Relaxed structures: P4/nmm PrSF(001) on F-43m InP(100)

2 cells of PrSF(001) on 2 of InP(100), with [1-10] along [001]; the film is strained by +4.8% and +4.8% in the plane and −5.4% along its normal. The learned potential PET-MAD placed the film on the substrate, for up to three pairs of terminations. DFT then relaxed up to 6 Å on each side of the interface, with the rest of the substrate held and the rest of the film rigid, and the same atoms of each slab alone.

The interface (12 F, 16 In, 16 P, 12 Pr and 12 S atoms), relaxed in r2SCAN+rVV10:
68
Lattice="4.162 4.162 0 -4.162 4.162 0 0 0 56" pbc="T T F"
In -0.001 0.005 7.33
P 0.001 2.387 7.538
P 0.001 5.946 7.536
In -2.08 6.242 9.091
In 2.078 6.242 9.092
P -2.088 4.161 10.579
P 2.088 4.16 10.579
In 0 0 12.043
In 0 4.162 12.043
P 0 2.081 13.514
P 0 6.243 13.514
In -2.081 2.081 14.986
In 2.081 2.081 14.986
P -2.081 4.162 16.457
P 2.081 4.162 16.457
In 0 0 17.928
In 0 4.162 17.928
P 0 2.081 19.4
P 0 6.243 19.4
In -2.081 2.081 20.871
In 2.081 2.081 20.871
P -2.081 4.162 22.343
P 2.081 4.162 22.343
In 0 0 23.814
In 0 4.162 23.814
P 0 2.096 25.287
P 0 6.228 25.287
In -2.081 2.081 26.781
In 2.081 2.081 26.781
P -2.402 4.162 28.279
P 2.404 4.162 28.279
In 0.001 4.163 28.66
S 0.001 2.219 30.598
S 0.001 6.106 30.598
Pr -2.107 4.163 31.397
Pr 2.108 4.163 31.397
F 0.001 0.001 32.829
F -2.08 2.082 32.885
F 2.082 2.082 32.885
F 0.001 4.163 32.943
Pr 0.001 2.098 34.385
Pr 0.001 6.228 34.385
S -2.08 4.163 35.151
S 2.082 4.163 35.151
S 0.002 2.082 37.219
S 0.002 6.244 37.219
Pr -2.079 4.164 37.978
Pr 2.083 4.164 37.978
F -2.08 2.083 39.464
F 2.082 2.083 39.464
F -4.161 4.162 39.461
F 0.001 4.162 39.461
Pr 0.002 2.083 40.946
Pr 0.002 6.245 40.946
S -2.08 4.163 41.707
S 2.082 4.163 41.707
S 0.002 2.082 43.775
S 0.002 6.244 43.775
Pr -2.08 4.162 44.554
Pr 2.082 4.162 44.554
F -2.08 2.081 46.096
F 2.082 2.081 46.096
F -4.16 4.16 46.095
F 0.002 4.16 46.095
Pr -0.001 2.081 47.647
Pr -0.001 6.243 47.647
S -2.087 4.169 48.491
S 2.075 4.169 48.491

The strained slab of P4/nmm PrSF(001) alone (12 F, 12 Pr and 12 S atoms), relaxed in r2SCAN+rVV10:
36
Lattice="4.162 4.162 0 -4.162 4.162 0 0 0 32" pbc="T T F"
S 0.001 2.089 7.098
S 0.001 6.249 7.098
Pr -2.077 4.168 7.947
Pr 2.083 4.169 7.947
F 0.002 0.007 9.44
F -2.079 2.087 9.44
F 2.083 2.087 9.44
F 0.002 4.168 9.441
Pr 0.002 2.087 10.917
Pr 0.002 6.25 10.917
S -2.079 4.169 11.688
S 2.083 4.169 11.688
S 0.003 2.088 13.757
S 0.003 6.25 13.757
Pr -2.078 4.17 14.516
Pr 2.084 4.17 14.516
F 0.002 0.006 15.999
F -2.079 2.089 16.002
F 2.083 2.089 16.002
F 0.002 4.168 15.999
Pr 0.004 2.088 17.484
Pr 0.004 6.251 17.484
S -2.079 4.169 18.244
S 2.083 4.169 18.244
S 0.003 2.088 20.313
S 0.003 6.25 20.313
Pr -2.079 4.168 21.092
Pr 2.083 4.168 21.092
F 0.004 0.003 22.632
F -2.079 2.087 22.634
F 2.083 2.087 22.634
F 0.004 4.166 22.632
Pr 0.001 2.087 24.184
Pr 0.001 6.249 24.184
S -2.086 4.175 25.028
S 2.076 4.175 25.028

The interface (12 F, 16 In, 16 P, 12 Pr and 12 S atoms), relaxed in r2SCAN+rVV10:
68
Lattice="4.162 4.162 0 -4.162 4.162 0 0 0 57.6" pbc="T T F"
P 0.004 6.188 7.196
In -1.606 6.25 9.018
In 1.603 6.253 9.028
P -2.086 4.17 10.429
P 2.081 4.167 10.426
In -0.003 0.025 11.925
In -0.002 4.137 11.921
P 0 2.081 13.389
P 0 6.243 13.389
In -2.081 2.081 14.861
In 2.081 2.081 14.861
P -2.081 4.162 16.332
P 2.081 4.162 16.332
In 0 0 17.804
In 0 4.162 17.804
P 0 2.081 19.275
P 0 6.243 19.275
In -2.081 2.081 20.747
In 2.081 2.081 20.747
P -2.081 4.162 22.218
P 2.081 4.162 22.218
In 0 0 23.69
In 0 4.162 23.69
P 0 2.081 25.161
P 0 6.243 25.161
In -2.043 2.078 26.644
In 2.042 2.078 26.644
P -1.959 4.172 28.129
P 1.958 4.171 28.129
In 0 7.923 29.306
In -0.001 5.075 29.61
P -0.007 1.343 31.206
S -0.008 4.415 32.209
S -0.009 8.1 32.685
Pr -2.016 2.032 33.223
Pr 1.998 2.033 33.225
F -0.009 2.126 34.678
F -1.991 4.155 34.718
F 1.973 4.155 34.718
F -0.009 6.225 34.771
Pr -0.009 8.293 36.224
Pr -0.009 4.183 36.257
S 2.072 2.077 36.998
S 2.072 6.239 36.998
S -0.008 4.159 39.067
S 4.154 4.159 39.067
Pr 2.073 2.079 39.826
Pr 2.073 6.241 39.826
F -0.009 2.076 41.309
F -2.09 4.159 41.312
F 2.072 4.159 41.312
F -0.009 6.238 41.309
Pr -0.008 4.159 42.794
Pr 4.154 4.159 42.794
S 2.072 2.077 43.554
S 2.072 6.239 43.554
S -0.008 4.159 45.623
S 4.154 4.159 45.623
Pr 2.071 2.076 46.402
Pr 2.072 6.239 46.402
F -0.008 2.074 47.942
F -2.09 4.158 47.944
F 2.072 4.158 47.944
F -0.008 6.236 47.942
Pr -0.011 4.157 49.494
Pr 4.151 4.157 49.494
S 2.065 2.084 50.338
S 2.065 6.246 50.338
